Relaxed crystal structures

Tl2MgBr4 (Cmmm), relaxed in r2SCAN+rVV10:
{"group": "Cmmm", "cell": {"a": 10.123, "b": 12.82, "c": 4.018}, "sites": [["Tl", "4e", 0.25, 0.25, 0], ["Mg", "2c", 0.5, 0, 0.5], ["Br", "4g", 0.3174, 0, 0], ["Br", "4j", 0, 0.2909, 0.5]]}

TlCu2Br3 (Cmcm), relaxed in r2SCAN+rVV10:
{"group": "Cmcm", "cell": {"a": 9.801, "b": 12.404, "c": 5.135}, "sites": [["Tl", "4c", 0, 0.7016, 0.25], ["Cu", "8e", 0.1752, 0, 0], ["Br", "4c", 0, 0.1125, 0.25], ["Br", "8g", 0.2947, 0.8661, 0.25]]}

Cu2MgBr4 (I-42m), relaxed in r2SCAN+rVV10:
{"group": "I-42m", "cell": {"a": 5.632, "c": 11.163}, "sites": [["Mg", "2a", 0, 0, 0], ["Cu", "4d", 0, 0.5, 0.25], ["Br", "8i", 0.2627, 0.2627, 0.1239]]}

TlCu4Br5 (I-4), relaxed in r2SCAN+rVV10:
{"group": "I-4", "cell": {"a": 9.018, "c": 6.216}, "sites": [["Tl", "2a", 0, 0, 0], ["Cu", "8g", 0.1798, 0.3955, -0.0029], ["Br", "2c", 0, 0.5, 0.25], ["Br", "8g", 0.2425, 0.8726, 0.3193]]}

Cu2MgBr4 (P-42m), relaxed in r2SCAN+rVV10:
{"group": "P-42m", "cell": {"a": 5.65, "c": 5.556}, "sites": [["Mg", "1a", 0, 0, 0], ["Cu", "2f", 0.5, 0, 0.5], ["Br", "4n", 0.262, 0.262, 0.2479]]}

Cu3MgBr5 (P1), relaxed in r2SCAN+rVV10:
{"group": "P1", "cell": {"a": 6.882, "b": 6.881, "c": 5.599, "alpha": 65.81, "beta": 66.07, "gamma": 80.56}, "sites": [["Mg", "1a", 0.6, 0.2, 0.6], ["Cu", "1a", 0.3873, 0.8069, 0.388], ["Cu", "1a", 0.1814, 0.4055, 0.2332], ["Cu", "1a", 0.8141, 0.6109, 0.7943], ["Br", "1a", 0.4924, 0.5113, 0.7608], ["Br", "1a", 0.0905, 0.719, 0.3353], ["Br", "1a", 0.9079, 0.2971, 0.1373], ["Br", "1a", 0.2839, 0.0954, 0.5673], ["Br", "1a", 0.7092, 0.9009, 0.9647]]}

TlCu2Br3 (Cmc21), relaxed in r2SCAN+rVV10:
{"group": "Cmc2_1", "cell": {"a": 12.503, "b": 7.853, "c": 6.48}, "sites": [["Tl", "4a", 0, 0.6567, 0.23], ["Cu", "8b", 0.162, 0.1588, 0.4136], ["Br", "8b", 0.2173, 0.1216, 0.7609], ["Br", "4a", 0, 0.2125, 0.2312]]}

TlCuBr2 (I-42d), relaxed in r2SCAN+rVV10:
{"group": "I-42d", "cell": {"a": 7.591, "c": 7.423}, "sites": [["Cu", "4a", 0, 0, 0], ["Tl", "4b", 0, 0, 0.5], ["Br", "8d", 0.1638, 0.25, 0.125]]}

TlCu3Br4 (I-42m), relaxed in r2SCAN+rVV10:
{"group": "I-42m", "cell": {"a": 6.69, "c": 8.902}, "sites": [["Tl", "2a", 0, 0, 0], ["Cu", "2b", 0, 0, 0.5], ["Cu", "4d", 0, 0.5, 0.25], ["Br", "8i", 0.2023, 0.2023, 0.335]]}

Cu3MgBr5 (Cm), relaxed in r2SCAN+rVV10:
{"group": "Im", "cell": {"a": 19.653, "b": 4.011, "c": 5.653, "beta": 89.78}, "sites": [["Mg", "2a", 0.598, 0, 0], ["Cu", "2a", 0.2125, 0, 0.0172], ["Cu", "2a", 0.8227, 0, 0.0258], ["Cu", "2a", 0.4162, 0, 0.0127], ["Br", "2a", 0.5057, 0, 0.7208], ["Br", "2a", 0.1068, 0, 0.7743], ["Br", "2a", 0.7106, 0, 0.767], ["Br", "2a", 0.3091, 0, 0.7597], ["Br", "2a", 0.9116, 0, 0.7469]]}

TlCu2Br3 (Cc), relaxed in r2SCAN+rVV10:
{"group": "Cc", "cell": {"a": 7.166, "b": 13.893, "c": 6.755, "beta": 111.55}, "sites": [["Tl", "4a", 0, 0.0821, 0], ["Cu", "4a", 0.0087, 0.4166, -0.1884], ["Cu", "4a", -0.0388, 0.7364, -0.2005], ["Br", "4a", 0.4339, 0.073, -0.0677], ["Br", "4a", 0.349, 0.3605, -0.0205], ["Br", "4a", 0.3168, 0.7927, -0.0794]]}

TlCu4Br5 (P-4m2), relaxed in r2SCAN+rVV10:
{"group": "P-4m2", "cell": {"a": 3.996, "c": 14.929}, "sites": [["Tl", "1b", 0.5, 0.5, 0], ["Cu", "2g", 0, 0.5, 0.781], ["Cu", "2g", 0, 0.5, 0.4067], ["Br", "2e", 0, 0, 0.1273], ["Br", "2f", 0.5, 0.5, 0.3138], ["Br", "1d", 0, 0, 0.5]]}

TlCu4Br5 (P3m1), relaxed in r2SCAN+rVV10:
{"group": "P3m1", "cell": {"a": 3.99, "c": 17.726}, "sites": [["Br", "1a", 0, 0, 0], ["Cu", "1a", 0, 0, 0.135], ["Br", "1b", "1/3", "2/3", 0.1818], ["Cu", "1b", "1/3", "2/3", 0.3186], ["Br", "1a", 0, 0, 0.3651], ["Cu", "1a", 0, 0, 0.5025], ["Br", "1b", "1/3", "2/3", 0.5476], ["Cu", "1b", "1/3", "2/3", 0.6847], ["Br", "1c", "2/3", "1/3", 0.7307], ["Tl", "1b", "1/3", "2/3", 0.8855]]}
